Relaxed structures from a DFT study of an O vacancy near the interface of amorphous HfO2 on amorphous In3GaZn2O8

They can include metastable forms and reference structures, such as a clean host or a free molecule. Learned potentials proposed many of the starting structures, and made any amorphous part.

A periodic cell (Ga10Hf40In30O159Zn20, charge +1, net moment 1 μB), relaxed in HSE06:
259
Lattice="11 0 0 0 11 0 0 0 26.6804" pbc="T T T"
O 4.084 5.814 0.201
In 1.738 9.323 0.274
O 5.056 0.054 0.585
Ga 0.847 4.126 0.732
O 3.51 8.352 0.731
O 10.48 5.401 0.856
In 9.669 1.864 0.971
O 0.478 7.767 1.072
Zn 5.056 1.921 1.169
O 6.997 5.384 1.412
Zn 6.934 7.487 1.433
O 7.39 9.637 1.462
O 8.9 7.39 1.551
In 9.658 9.412 1.811
O 0.595 2.632 1.867
O 0.732 10.207 1.915
O 1.924 5.069 1.996
In 1.851 0.977 2.103
In 3.672 6.508 2.096
In 4.824 9.57 2.06
Zn 7.242 0.399 2.322
In 8.89 5.293 2.313
Ga 0.757 6.495 2.413
O 9.252 0.404 2.468
O 3.554 2.178 2.464
O 6.458 2.288 2.526
Zn 6 4.144 2.466
O 9.168 3.23 2.733
O 5.374 7.641 2.719
O 3.115 10.439 3.018
Zn 3.033 3.841 3.309
O 2.158 7.37 3.264
O 4.62 5.051 3.415
O 10.508 5.948 3.631
O 5.797 10.733 3.584
In 1.569 9.238 3.791
Zn 4.271 0.914 3.867
O 10.299 9.088 3.895
Zn 7.806 2.433 3.967
In 10.994 3.437 3.978
O 0.695 1.321 4.241
O 7.897 5.622 4.207
In 9.982 0.127 4.519
In 5.768 6.581 4.652
In 9.239 7.386 4.668
O 1.857 3.95 4.805
O 7.272 8.093 4.835
O 8.045 0.675 4.933
In 6.657 9.929 5.346
O 3.497 1.359 5.513
O 9.793 3.679 5.631
O 7.067 3.082 5.662
O 3.868 6.87 5.734
Ga 8.083 4.652 5.829
O 1.89 9.149 5.843
In 1.544 1.273 6.223
In 2.613 5.24 6.243
O 6.319 5.481 6.322
O 4.758 9.693 6.361
O 10.736 0.053 6.511
O 9.881 7.94 6.548
Ga 3.419 8.411 6.617
Zn 5.5 3.564 6.837
Ga 4.253 0.397 6.898
In 7.636 1.426 6.929
Zn 0.311 9.168 6.964
O 7.495 10.358 7.201
O 5.58 1.546 7.392
O 8.799 5.317 7.436
O 3.824 4.186 7.496
O 1.001 5.526 7.46
In 10.552 3.978 7.655
O 2.721 0.335 7.887
O 0.855 2.294 7.925
Ga 9.141 7.05 7.928
O 9.084 2.288 8.068
Zn 6.44 6.001 8.137
O 2.988 8.061 8.429
In 10.324 0.562 8.54
O 7.538 7.547 8.732
O 6.354 4.028 8.782
O 0.512 9.719 8.875
Zn 1.408 6.655 8.984
In 7.063 9.647 9.067
O 10.397 7.012 9.286
Zn 5.436 1.302 9.387
Zn 2.129 1.981 9.373
In 4.347 4.404 9.524
In 2.616 9.889 9.462
O 4.992 10.357 9.527
O 7.294 1.191 9.728
In 8.026 3.313 9.736
O 9.068 10.015 9.718
O 10.024 4.224 9.777
O 5.315 6.357 9.756
O 4.007 2.413 9.921
O 2.685 5.589 10.197
Ga 10.496 8.766 10.249
O 10.447 1.176 10.492
In 3.726 7.33 10.646
O 1.364 7.907 10.731
O 2.319 0.449 10.76
Ga 9.768 5.88 10.765
In 6.961 7.027 11.005
O 7.981 5.246 11.146
O 6.638 9.055 11.132
In 8.554 0.55 11.232
O 1.64 2.937 11.168
O 9.132 7.629 11.314
Ga 5.15 10.102 11.448
In 10.615 3.006 11.568
O 3.579 9.124 11.575
O 8.529 2.675 11.748
Zn 0.733 0.314 11.808
In 3.567 1.879 11.954
In 2.034 4.768 12.046
O 10.803 9.61 12.045
O 4.009 4.007 12.131
O 10.86 5.212 12.138
O 5.42 0.787 12.216
O 5.239 6.77 12.471
In 1.284 8.226 12.783
Zn 8.113 4.213 12.87
O 8.082 10.678 13.009
O 10.757 1.406 13.132
In 9.084 8.745 13.07
Ga 4.96 5.105 13.197
O 2.184 6.37 13.443
O 2.616 0.95 13.593
O 6.418 4.124 13.688
O 5.227 9.821 13.837
O 1.157 3.798 13.867
O 10.623 7.481 13.912
O 7.653 7.683 14.048
Zn 5.774 7.955 13.977
Hf 6.377 0.358 14.175
Hf 0.059 5.551 14.329
Zn 3.337 10.257 14.263
O 9.267 4.543 14.39
Hf 1.098 1.952 14.608
O 2.228 8.69 14.616
Zn 9.735 0.604 14.685
O 5.181 1.912 14.884
O 4.361 5.259 14.977
O 8.047 0.238 15.413
Hf 3.044 6.869 15.352
O 0.434 10.843 15.377
Zn 8.33 6.747 15.529
Hf 5.911 3.868 15.629
O 10.407 2.351 15.696
O 4.808 7.915 15.714
O 1.504 5.625 15.928
O 2.392 2.38 16.163
O 10.021 5.94 16.226
O 7.528 2.708 16.282
O 7.039 5.385 16.31
O 3.071 10.64 16.266
Hf 9.25 3.843 16.391
O 5.819 10.945 16.395
Hf 4.163 1.282 16.54
Hf 1.329 9.654 16.661
O 2.264 7.725 17.134
O 7.583 7.897 17.065
O 4.816 3.186 17.176
Hf 5.728 8.929 17.189
Hf 7.808 0.862 17.318
O 10.702 8.25 17.424
Hf 0.572 6.39 17.605
O 0.029 4.083 17.658
O 9.446 10.645 17.718
Hf 1.861 3.304 17.853
O 8.587 4.615 18.207
O 9.251 2.041 18.294
Hf 7.048 5.974 18.28
Hf 8.979 8.765 18.383
O 5.298 7.382 18.47
O 7.178 9.945 18.523
O 1.281 10.621 18.48
O 3.392 1.899 18.565
O 4.477 9.835 18.611
O 6.413 1.403 18.802
O 2.19 5.062 18.78
O 0.923 2.091 19.128
O 5.888 4.674 19.078
Hf 10.486 0.539 19.251
Hf 5.188 2.863 19.254
Hf 9.927 3.64 19.479
O 10.643 5.905 19.522
O 8.275 7.134 19.517
Hf 3.759 8.117 19.63
O 1.627 7.714 19.827
Hf 2.532 0.662 20.005
O 9.997 9.491 20.048
Hf 5.929 10.62 20.035
O 4.531 0.982 20.638
Hf 1.49 5.762 20.616
O 9.864 1.893 20.745
O 8.495 4.428 20.748
O 2.771 9.763 20.81
O 3.715 6.503 20.863
O 0.726 0.212 21.003
O 0.376 4.007 21.017
O 5.097 8.987 21.032
Hf 9.226 6.315 21.15
O 5.532 3.213 21.233
Hf 0.75 9.1 21.186
O 7.329 10.764 21.394
O 2.446 2.09 21.578
O 0.048 7.001 21.887
Hf 0.436 2.171 22.037
O 8.129 7.698 22.113
Hf 7.251 3.821 22.246
O 6.239 5.54 22.429
O 2.095 5.558 22.501
Hf 4.312 2.143 22.61
Hf 8.35 9.636 22.604
Hf 4.222 5.902 22.727
Hf 3.902 9.296 22.712
O 2.02 8.539 22.802
O 10.354 9.458 22.788
O 8.658 5.372 23.097
O 4.272 0.158 23.168
O 8.789 2.77 23.301
O 4.048 4.047 23.446
O 6.209 2.458 23.498
O 5.011 7.699 23.46
O 0.77 0.698 23.726
Hf 1.238 6.895 23.74
O 0.41 3.233 23.773
Hf 7.209 6.81 23.867
O 8.758 0.037 24.175
O 7.473 8.822 24.226
Hf 9.723 4.193 24.549
O 3.356 1.982 24.644
O 3.031 6.381 24.573
Hf 7.62 1.73 24.739
Hf 10.601 10.302 24.692
O 10.898 5.929 24.873
O 3.678 9.34 24.914
O 6.203 0.212 24.981
O 5.669 5.779 24.958
O 0.636 8.51 25.22
Hf 1.232 1.943 25.287
Hf 4.184 0.23 25.369
Hf 3.927 4.251 25.506
O 8.365 6.368 25.492
O 8.107 3.531 25.609
Hf 4.45 7.488 25.684
Hf 7.372 9.922 26.086
O 10.907 0.606 26.181
O 10.632 3.129 26.16
O 2.151 3.661 26.191
O 9.373 9.217 26.229
Zn 6.808 4.776 26.284
Hf 10.04 7.146 26.368
O 6.158 8.239 26.384
O 2.412 0.403 26.538
O 5.298 3.235 26.463
O 8.024 0.943 26.65

A periodic cell (Ga20Hf80In60O319Zn40, charge +2), relaxed in HSE06:
519
Lattice="11 11 0 -11 11 0 0 0 26.6804" pbc="T T T"
O -5.747 14.385 0.047
O 4.049 5.892 0.224
In 1.703 9.349 0.284
O 4.338 16.725 0.3
In 1.746 20.223 0.254
O -5.935 10.988 0.522
O 5.037 11.092 0.605
Ga 0.871 4.109 0.74
O -7.495 8.267 0.702
O 3.474 8.392 0.761
Ga 0.773 15.123 0.769
O -0.6 16.382 0.836
In -1.339 1.872 0.942
O -0.461 5.42 0.946
In -1.381 12.851 1.007
O 0.439 7.823 1.13
Zn -5.971 12.802 1.142
O 0.462 18.724 1.069
Zn 5.048 12.966 1.175
O -3.965 5.318 1.431
Zn -4.085 7.4 1.424
Zn 6.923 7.529 1.443
O -3.992 16.441 1.406
O -3.574 9.66 1.485
O 7.38 9.681 1.458
O -2.127 7.362 1.559
O -2.113 18.423 1.58
In -1.388 9.408 1.807
In -1.386 20.443 1.797
O 0.619 2.596 1.874
O 0.693 10.25 1.934
In -9.12 11.928 1.926
O 0.554 13.645 1.933
O 0.698 21.185 1.867
O 1.934 5.066 2.004
In -6.151 9.502 1.978
O 1.905 16.092 1.971
In 3.642 6.544 2.132
In 4.803 9.599 2.051
In 1.851 12.003 2.068
Zn -5.165 15.096 2.101
In 3.667 17.516 2.075
Zn -3.786 11.409 2.325
Zn 7.208 11.441 2.296
In -2.139 16.304 2.347
In -2.094 5.282 2.353
Ga 0.725 6.472 2.412
O -7.465 13.127 2.445
Ga 0.754 17.503 2.435
O -1.769 11.414 2.495
O 9.23 11.433 2.471
O 3.543 13.2 2.483
O -4.563 13.27 2.485
O 6.459 13.325 2.535
Zn 5.988 15.18 2.537
O -5.619 7.614 2.747
O 5.353 7.672 2.734
O -1.804 3.22 2.754
O -1.87 14.242 2.779
O -7.898 10.401 2.909
O 3.084 10.463 3.007
Zn 3.056 3.818 3.275
O 4.645 5.029 3.329
O 2.108 7.375 3.278
Zn 3.004 14.867 3.302
O 2.15 18.387 3.268
O 4.591 16.061 3.455
O -5.251 10.698 3.553
O 5.766 10.765 3.581
O -0.511 16.98 3.633
O -0.521 6.003 3.669
In 1.501 9.257 3.719
In 1.528 20.267 3.711
O -0.766 9.119 3.896
Zn -6.813 11.831 3.858
Zn 4.217 11.911 3.894
O -0.734 20.111 3.886
In 0.024 3.348 3.988
Zn 7.808 13.447 3.982
Zn -3.316 13.488 3.962
In -0.03 14.407 4.012
O -3.133 5.617 4.224
O 0.662 1.265 4.286
O 0.656 12.311 4.289
O -3.084 16.655 4.258
In 9.93 11.126 4.527
In -1.082 11.15 4.528
In 5.78 6.549 4.611
In -5.263 6.599 4.676
In -1.791 7.402 4.673
In -1.78 18.408 4.667
O 1.865 3.975 4.755
O 7.258 8.12 4.8
O 1.822 15.018 4.777
O -3.747 8.103 4.865
O -3.022 11.702 4.934
O 8.004 11.681 4.943
In -4.382 9.947 5.325
In 6.612 9.935 5.335
O -7.551 12.298 5.516
O 3.453 12.351 5.546
O -1.212 3.649 5.609
O 3.828 6.889 5.639
O -3.938 14.114 5.7
O 7.048 14.092 5.68
O -1.203 14.702 5.66
O 3.812 17.906 5.692
Ga -2.929 4.652 5.84
O -9.171 9.29 5.758
O 1.829 9.274 5.756
Ga -2.912 15.671 5.872
In 2.594 5.257 6.215
In 2.59 16.263 6.246
O -4.698 5.512 6.347
O -6.274 9.699 6.33
O 4.715 9.707 6.317
In -9.489 12.103 6.251
In 1.511 12.137 6.256
O -4.685 16.536 6.34
Ga 3.343 8.443 6.503
Ga -7.665 8.466 6.531
O -0.353 11.031 6.515
O 10.638 11.008 6.525
O -1.129 7.923 6.551
O -1.125 18.901 6.556
Ga -6.761 11.391 6.925
Ga 4.232 11.393 6.931
In 7.601 12.42 6.947
Zn -5.5 14.597 6.867
Zn 5.491 14.586 6.882
Zn 0.297 9.157 6.971
In -3.387 12.432 6.951
Zn 0.292 20.146 6.977
O -3.56 10.364 7.193
O 7.43 10.353 7.204
O -2.185 5.29 7.425
O -5.449 12.565 7.387
O 5.55 12.56 7.406
O 3.828 4.253 7.485
O 1.003 5.489 7.463
O 3.822 15.255 7.511
O -2.204 16.292 7.488
O 1.003 16.506 7.497
In -0.44 3.946 7.639
In -0.432 14.96 7.68
O 0.831 2.226 7.91
Ga -1.864 7.018 7.928
O -8.288 11.265 7.917
O 2.71 11.271 7.925
O 0.842 13.24 7.93
Ga -1.86 18.026 7.957
O -1.938 2.29 8.058
O -1.924 13.3 8.068
Zn -4.668 6.044 8.165
O 2.821 8.081 8.239
Zn -4.648 17.05 8.165
O 2.812 19.088 8.264
In -0.704 11.565 8.558
In 10.279 11.555 8.557
O -3.477 7.526 8.726
O 7.527 7.544 8.746
O -4.675 15.074 8.799
O 6.317 15.075 8.807
O 0.464 9.747 8.855
O 0.453 20.734 8.868
Zn 1.464 6.697 8.954
Zn 1.464 17.698 8.991
In -3.965 9.626 9.057
In 7.021 9.647 9.089
O -0.599 7 9.271
Zn -8.878 12.903 9.345
O -0.594 18.011 9.307
Zn -5.58 12.315 9.396
Zn 5.412 12.303 9.418
Zn 2.129 12.898 9.365
In 4.302 4.438 9.531
In -8.418 9.763 9.523
In 2.601 9.757 9.521
O -5.984 10.367 9.529
O 5.013 10.367 9.576
In 4.293 15.446 9.558
In -2.996 3.338 9.729
O -1.975 10.027 9.712
O 9.02 10.021 9.74
O 7.28 12.232 9.723
O -3.718 12.259 9.71
In -2.985 14.356 9.74
O -0.988 4.216 9.764
O -5.758 6.411 9.825
O 5.26 6.398 9.829
O -0.962 15.219 9.802
O -7.025 13.428 9.884
O 3.98 13.435 9.902
O 2.652 5.624 10.222
Ga -0.514 8.779 10.236
O 2.643 16.628 10.269
Ga -0.524 19.783 10.263
O -0.591 1.166 10.507
O -0.577 12.174 10.512
Ga -1.225 5.884 10.749
O 1.328 8.013 10.686
O -8.692 11.412 10.74
O 1.358 19.024 10.725
O 2.313 11.414 10.753
Ga -1.207 16.881 10.787
In -4.021 7.029 10.978
In 6.985 7.035 10.983
O -3.014 5.247 11.149
In 3.754 7.158 11.107
O -4.36 9.049 11.141
In 3.741 18.183 11.111
O 1.629 2.918 11.16
O 6.652 9.058 11.175
In -2.487 11.568 11.219
O 1.642 13.93 11.205
O -3 16.251 11.156
O -1.858 7.639 11.299
In 8.504 11.563 11.251
O -1.853 18.634 11.337
In -0.408 3.005 11.54
O 3.569 9.117 11.534
Ga -5.834 10.118 11.456
Ga 5.155 10.096 11.536
O -7.403 9.14 11.592
In -0.394 13.997 11.579
O -2.497 2.687 11.746
Zn -10.267 11.342 11.821
Zn 0.741 11.353 11.837
O -2.484 13.686 11.758
In -7.449 12.88 11.919
In 3.557 12.886 11.932
O 4.026 4.025 12.096
In 2.016 4.743 12.06
O -0.144 5.209 12.128
O -0.219 9.657 12.057
O 4.029 15.037 12.122
In 2.022 15.749 12.124
O -0.221 20.645 12.083
O -5.585 11.827 12.192
O 5.416 11.838 12.243
O -0.134 16.214 12.184
O -5.636 6.733 12.539
O 5.379 6.736 12.547
In 1.305 8.298 12.755
In 1.268 19.267 12.802
Zn -2.979 4.187 12.876
Zn -2.921 15.202 12.888
O -2.954 10.69 12.987
O -0.229 1.467 13.128
O 2.555 6.536 13.147
In -1.899 8.777 13.052
O 8.074 10.703 13.051
In -1.921 19.772 13.084
Ga 4.954 5.071 13.241
O -0.172 12.478 13.167
O 2.547 17.556 13.223
Ga 4.96 16.079 13.269
O -8.416 11.965 13.554
O 2.636 11.998 13.593
O 5.2 9.815 13.707
O -4.594 15.095 13.742
O -0.317 7.463 13.834
O -5.775 9.863 13.79
O 6.377 15.072 13.789
O 1.182 3.868 13.877
O -0.35 18.462 13.889
Zn -5.153 8.026 13.966
Zn 5.832 7.999 14.027
O 1.225 14.909 13.979
O -3.292 7.72 14.059
O 7.703 7.755 14.152
Hf -4.618 11.404 14.177
Hf 6.344 11.372 14.227
Hf -0.049 5.54 14.306
Zn -7.663 10.295 14.257
Zn 3.364 10.344 14.34
O -1.822 4.567 14.389
O -1.794 15.553 14.429
Hf -0.037 16.55 14.387
Hf 1.116 1.997 14.621
O 2.25 8.749 14.579
Zn -1.205 11.681 14.708
Zn 9.729 11.693 14.663
Hf 1.189 12.999 14.688
O 2.181 19.727 14.677
O -5.839 12.925 14.927
O 4.334 5.266 14.992
O 4.318 16.286 15.016
O 5.21 12.899 15.11
Hf 3.081 6.954 15.291
O -10.57 10.917 15.38
O 0.506 10.919 15.41
O -2.918 11.315 15.382
O 8.05 11.405 15.423
Hf 3.111 17.955 15.354
Zn -2.719 6.732 15.545
Zn -2.699 17.739 15.608
O -0.593 2.425 15.662
O 4.845 7.926 15.734
O -6.141 7.977 15.666
O -0.559 13.4 15.681
Hf -5.119 14.891 15.693
O 1.474 5.772 15.755
Hf 5.825 14.871 15.759
O 1.463 16.893 15.872
O -1.002 5.952 16.206
O -7.938 10.682 16.232
O 5.844 10.741 16.231
O -8.588 13.38 16.171
O 3.133 10.674 16.329
O -5.144 10.939 16.342
O 2.451 13.351 16.257
O -3.498 13.738 16.313
O -1.015 16.923 16.278
Hf -1.78 3.87 16.408
O -4.011 5.41 16.36
O 7.482 13.779 16.401
Hf -1.741 14.826 16.45
O -4.031 16.429 16.379
Hf -9.694 9.702 16.646
Hf -6.799 12.256 16.604
Hf 1.38 9.715 16.709
Hf 4.323 12.213 16.853
O -3.381 7.929 17.041
O 2.291 7.76 17.085
O 7.602 7.912 17.127
Hf -5.217 8.947 17.18
Hf 5.765 8.916 17.241
O -6.251 14.226 17.22
Hf -3.182 11.88 17.309
Hf 7.779 11.892 17.336
O 4.684 14.39 17.343
O 2.48 18.814 17.312
O -0.253 8.277 17.381
O -0.251 19.266 17.415
Hf 0.617 6.421 17.531
O 0.1 4.114 17.597
O 0.092 15.1 17.638
O -1.537 10.673 17.703
O 9.47 10.666 17.701
Hf 0.589 17.385 17.681
Hf 1.93 3.31 17.865
Hf 1.966 14.305 17.924
O -2.365 4.66 18.213
O -1.728 13.082 18.23
O -2.406 15.621 18.238
O -1.764 2.054 18.301
Hf -3.931 6.025 18.319
O 5.926 12.268 18.345
O -5.704 7.399 18.397
Hf -1.973 8.784 18.352
Hf -3.948 16.977 18.354
Hf -1.999 19.804 18.399
O 5.318 7.379 18.542
O -6.525 9.875 18.544
O -3.798 9.956 18.513
O -9.706 10.646 18.458
O 1.285 10.672 18.515
O 4.515 9.871 18.626
O 7.212 10.028 18.552
O -7.603 12.873 18.593
O 2.25 5.114 18.714
O -4.622 12.394 18.745
O 3.353 12.915 18.695
O 2.123 16.16 18.752
O 0.924 2.106 19.097
O -5.087 15.648 19.135
Hf -0.514 11.56 19.248
O 0.887 13.15 19.182
Hf -0.507 0.561 19.25
Hf -7.45 8.107 19.32
Hf -5.808 13.844 19.29
O 5.982 15.83 19.338
Hf -0.972 3.677 19.435
Hf 5.227 14.021 19.437
O -0.253 5.967 19.472
O -2.675 7.176 19.482
Hf -1.033 14.657 19.483
O -0.401 16.837 19.55
O -2.693 18.157 19.554
Hf 3.824 8.187 19.697
O 1.714 7.785 19.842
O 1.427 18.688 19.752
O -0.96 9.455 20.011
Hf -5.074 10.556 20.047
Hf -8.447 11.614 20.013
O -1.005 20.538 20.05
Hf 5.919 10.804 20.053
Hf 2.483 11.746 20.134
O 6.817 13.436 20.498
Hf 1.578 5.808 20.573
O -6.449 11.943 20.644
O 3.582 17.568 20.625
O -1.086 1.952 20.747
O -2.261 4.525 20.739
O -8.26 9.659 20.703
O -1.219 12.908 20.707
Hf 1.465 16.775 20.668
O 4.498 12.089 20.766
O -2.508 15.411 20.772
O 0.524 4.017 20.947
O 3.757 6.536 20.898
O 2.76 9.836 20.878
O -5.888 8.959 20.961
O -10.248 11.215 21
O 0.62 11.212 21.034
Hf -1.677 6.381 21.116
O 5.11 9.117 21.063
O 4.3 14.729 21.141
O 0.345 15.016 21.111
Hf 0.753 9.117 21.203
Hf -1.769 17.29 21.178
Hf 0.715 20.076 21.196
O -5.463 14.176 21.271
O -3.662 10.73 21.409
O 7.373 10.724 21.357
O -8.507 13.065 21.582
O 2.258 12.996 21.751
O 0.132 7.039 21.863
O 0.042 17.974 21.899
Hf 0.487 2.209 22.014
Hf 7.455 14.521 21.979
O -2.928 7.655 22.067
Hf 0.255 13.151 22.116
Hf 4.4 16.545 22.192
O -2.868 18.681 22.152
Hf -3.742 14.804 22.263
O -4.57 5.262 22.376
O -4.767 16.523 22.44
O 2.123 5.56 22.494
O 2.243 16.659 22.533
Hf -7.091 9.119 22.595
Hf 8.325 9.634 22.618
Hf -6.675 13.073 22.638
Hf 3.891 9.348 22.74
Hf -2.748 9.557 22.652
Hf 4.125 13.252 22.677
Hf 4.222 5.883 22.766
O -0.732 9.405 22.809
O 1.969 19.546 22.799
O -0.678 20.485 22.796
O 2.012 8.574 22.856
O -2.066 5.445 23.059
O -6.748 11.04 23.11
O -2.375 16.336 23.137
O 4.189 11.203 23.223
O -2.181 2.724 23.299
O -6.237 7.364 23.277
O 6.169 13.416 23.262
O -2.121 13.7 23.29
O 4.997 7.713 23.474
O -4.762 13.429 23.517
O -6.93 15.018 23.514
O 4.043 15.136 23.618
Hf 1.254 6.882 23.734
O -10.248 11.713 23.712
O 0.42 3.255 23.768
Hf -3.674 6.612 23.798
O 0.614 11.698 23.756
O 0.425 14.266 23.843
Hf 1.338 17.884 23.835
Hf -3.822 17.827 23.852
O -3.669 8.664 24.247
O 7.417 8.835 24.239
O -2.328 10.925 24.234
O 8.703 11.04 24.21
Hf -1.29 4.252 24.562
O 3.04 6.378 24.59
O -7.633 12.886 24.63
O 3.218 12.987 24.644
Hf -1.27 15.195 24.555
Hf -0.459 10.244 24.709
Hf -3.359 12.691 24.738
Hf 7.531 12.772 24.683
Hf -0.42 21.334 24.688
O -7.229 9.197 24.826
O -0.162 16.965 24.844
O -5.173 5.847 25.001
O 5.644 5.8 24.98
O 0.021 5.9 24.968
O 3.657 9.376 24.959
O -4.813 11.196 24.959
O 6.151 11.246 24.978
O 2.785 17.312 25.059
Hf 1.229 1.972 25.241
O 0.604 19.544 25.226
O 0.62 8.5 25.253
Hf -6.832 11.104 25.278
Hf 1.156 12.914 25.318
Hf 4.145 11.28 25.38
O -2.5 6.241 25.452
O -2.942 14.54 25.546
O -2.692 17.414 25.518
O -2.938 3.538 25.553
Hf 3.955 4.32 25.571
Hf -6.495 7.368 25.576
Hf 3.799 15.293 25.591
Hf 4.431 7.541 25.697
Hf -3.688 9.877 26.093
Hf 7.353 9.968 26.066
O -0.096 0.664 26.172
O -0.361 3.181 26.183
O 2.191 3.63 26.208
O -1.683 9.155 26.222
O -0.142 11.543 26.224
O -0.435 14.091 26.203
Zn -4.068 15.921 26.244
O -1.646 20.241 26.238
Zn -4.29 4.678 26.327
O 2.095 14.572 26.304
Hf -0.93 7.126 26.388
O 6.124 8.29 26.42
O 5.256 14.147 26.355
Hf -0.983 18.161 26.365
O -4.936 8.293 26.535
O -8.586 11.289 26.496
O 2.376 11.422 26.583
O 7.993 11.988 26.629
O -3.017 11.952 26.661
